Relaxed surfaces of Au3LiAg3 (Cmmm)

Miller indices refer to the conventional cell with roughly a = 4.1 Å, b = 28.6 Å, c = 4.1 Å. A slab's termination, or an adsorbate's site, needn't be the most stable one. Unless it was free, the lattice is the bulk crystal's, which may come from another functional.

A (171) slab (30 Ag, 30 Au and 10 Li atoms), relaxed in r2SCAN:
70
Lattice="5.6938 0 0 -1.3844 17.5841 0 0 0 23.8924" pbc="T T F"
Li 0.014 1.679 7.111
Li 2.871 6.705 7.098
Ag 2.859 1.683 7.241
Ag 0.024 6.657 7.185
Au 1.455 9.18 7.24
Au 4.297 9.177 7.238
Ag 0.032 11.713 7.202
Ag 2.883 11.692 7.205
Au 1.417 4.202 7.262
Au 4.312 4.205 7.263
Ag 1.467 14.241 7.252
Ag 4.311 14.265 7.292
Au 0.067 16.817 7.304
Au 2.874 16.818 7.304
Li 0.017 4.972 9.509
Au 1.449 7.41 9.541
Au 4.291 7.41 9.54
Ag 0.007 0 9.614
Au 1.439 2.453 9.593
Au 4.277 2.452 9.592
Ag 2.864 4.941 9.575
Ag 0.03 10.005 9.613
Ag 2.874 10.017 9.604
Ag 4.306 12.53 9.598
Ag 1.455 12.555 9.594
Li 1.47 17.564 9.558
Au 0.035 15.107 9.689
Au 2.892 15.103 9.689
Au 1.429 0.807 11.946
Au 4.276 0.807 11.946
Ag 0.012 3.283 11.899
Li 2.857 3.29 11.919
Au 1.436 5.762 11.88
Au 4.293 5.758 11.88
Ag 0.02 8.329 11.936
Ag 2.871 8.32 11.93
Ag 1.453 10.869 11.957
Ag 4.297 10.877 11.963
Au 0.038 13.435 12.013
Au 2.875 13.439 12.013
Ag 1.461 15.914 11.993
Li 4.31 15.907 11.973
Au 1.439 4.091 14.204
Au 4.276 4.095 14.204
Li 0.004 1.633 14.334
Ag 2.851 1.613 14.279
Ag 0.018 6.642 14.298
Ag 2.862 6.667 14.295
Ag 1.444 9.192 14.279
Ag 4.293 9.18 14.289
Ag 4.304 14.256 14.318
Au 0.035 16.744 14.3
Au 2.89 16.745 14.3
Au 0.024 11.787 14.351
Au 2.877 11.787 14.353
Li 1.457 14.225 14.384
Au 1.407 2.38 16.589
Au 4.294 2.379 16.588
Ag 2.857 4.933 16.6
Ag 0.007 4.956 16.641
Au 0.056 14.996 16.63
Au 2.855 14.993 16.629
Ag 1.442 7.484 16.69
Ag 4.285 7.505 16.687
Au 0.019 10.017 16.653
Au 2.87 10.02 16.654
Ag 1.45 12.541 16.708
Ag 4.308 17.515 16.651
Li 4.297 12.493 16.794
Li 1.46 17.518 16.781

A (010) slab (6 Ag, 6 Au and 2 Li atoms), relaxed in r2SCAN with the first 6 atoms held:
14
Lattice="4.0182 0 0 0 4.034 0 0 0 26.75" pbc="T T F"
Au 2.009 0 11.245
Au 0 2.017 11.245
Li 0 0 13.294
Ag 2.009 2.017 13.269
Au 2.009 0 15.291
Au 0 2.017 15.288
Au 2.009 0 7.243
Au 0 2.017 7.242
Li 0 0 9.15
Ag 2.009 2.017 9.222
Ag 0 0 17.437
Ag 2.009 2.017 17.422
Ag 2.009 0 19.489
Ag 0 2.017 19.488

A (151) slab (30 Ag, 30 Au and 10 Li atoms), relaxed in r2SCAN with the first 26 atoms held:
70
Lattice="5.6938 0 0 1.4514 16.1423 0 0 0 26.851" pbc="T T F"
Au 2.869 15.515 11.213
Au 5.716 15.515 11.213
Li 4.287 13.049 11.587
Ag 1.44 13.071 11.598
Au 2.858 10.631 11.985
Au 5.705 10.629 11.984
Ag 1.429 8.064 12.31
Ag 4.276 8.081 12.319
Ag 2.847 5.55 12.662
Ag 5.694 5.568 12.67
Au 1.418 3.003 12.996
Au 4.265 3.001 12.995
Li 2.836 0.583 13.393
Ag 5.683 0.561 13.382
Au 2.858 14.259 13.768
Au 5.705 14.259 13.768
Li 1.429 11.793 14.142
Ag 4.276 11.816 14.153
Au 2.847 9.373 14.539
Au 5.694 9.376 14.541
Ag 1.418 6.826 14.874
Ag 4.265 6.809 14.866
Ag 2.836 4.312 15.225
Ag 5.683 4.295 15.217
Au 1.407 1.746 15.55
Au 4.254 1.748 15.551
Ag 1.442 10.599 7.3
Ag 4.286 10.615 7.327
Ag 2.861 8.116 7.524
Ag 5.704 8.133 7.526
Au 1.436 5.65 7.915
Au 4.273 5.647 7.914
Li 2.85 3.198 8.129
Ag 5.696 3.172 8.22
Au 1.394 0.772 8.67
Au 4.295 0.772 8.667
Li 1.447 14.42 8.859
Ag 4.293 14.448 8.995
Au 2.868 12.049 9.345
Au 5.711 12.051 9.34
Ag 1.433 9.41 9.788
Ag 4.282 9.375 9.789
Ag 2.851 6.872 10.119
Ag 5.702 6.86 10.129
Au 1.427 4.273 10.444
Au 4.269 4.276 10.443
Ag 2.845 1.838 10.842
Li 5.69 1.859 10.783
Ag 4.276 15.429 15.947
Li 1.429 15.46 15.999
Au 2.848 12.994 16.316
Au 5.702 12.995 16.316
Ag 1.425 10.522 16.709
Li 4.272 10.514 16.747
Au 2.848 8.074 17.046
Au 5.688 8.073 17.047
Ag 1.415 5.393 17.539
Ag 4.258 5.416 17.513
Ag 2.831 2.889 17.791
Ag 5.675 2.919 17.822
Au 1.383 0.377 18.127
Au 4.267 0.373 18.127
Ag 1.429 14.12 18.533
Li 4.274 14.15 18.673
Au 2.87 11.653 18.86
Au 5.673 11.652 18.86
Ag 4.269 9.278 19.288
Li 1.42 9.229 19.41
Au 2.819 6.865 19.559
Au 5.707 6.862 19.56

A (001) slab (18 Ag, 18 Au and 6 Li atoms), relaxed in r2SCAN with the first 14 atoms held:
42
Lattice="4.034 0 0 -2.017 14.4886 0 0 0 24.4456" pbc="T T F"
Au 0 0 11.218
Ag 2.017 2.023 11.218
Au 0 4.045 11.218
Ag 2.017 6.184 11.218
Ag 0 8.305 11.218
Au 2.017 10.443 11.218
Ag 0 12.465 11.218
Au 2.017 0 13.227
Li 0 2.048 13.227
Au 2.017 4.043 13.227
Ag 0 6.203 13.227
Ag 2.017 8.285 13.227
Au 0 10.446 13.227
Li 2.017 12.44 13.227
Ag 2.017 2.021 7.143
Ag 0 12.467 7.143
Ag 2.017 6.14 7.161
Ag 0 8.349 7.161
Au 0 0 7.301
Au 0 4.031 7.27
Au 2.017 10.457 7.27
Au 2.017 0 9.213
Li 0 2.048 9.164
Au 2.017 4.043 9.216
Ag 0 6.224 9.16
Ag 2.017 8.264 9.16
Au 0 10.446 9.216
Li 2.017 12.441 9.164
Au 0 0 15.224
Au 0 4.023 15.225
Au 2.017 10.466 15.225
Ag 2.017 2.034 15.293
Ag 2.017 6.225 15.256
Ag 0 8.264 15.256
Ag 0 12.454 15.293
Au 2.017 0 17.221
Au 2.017 4.167 17.193
Au 0 10.322 17.193
Ag 0 6.179 17.304
Ag 2.017 8.31 17.304
Li 0 2.081 17.448
Li 2.017 12.408 17.448
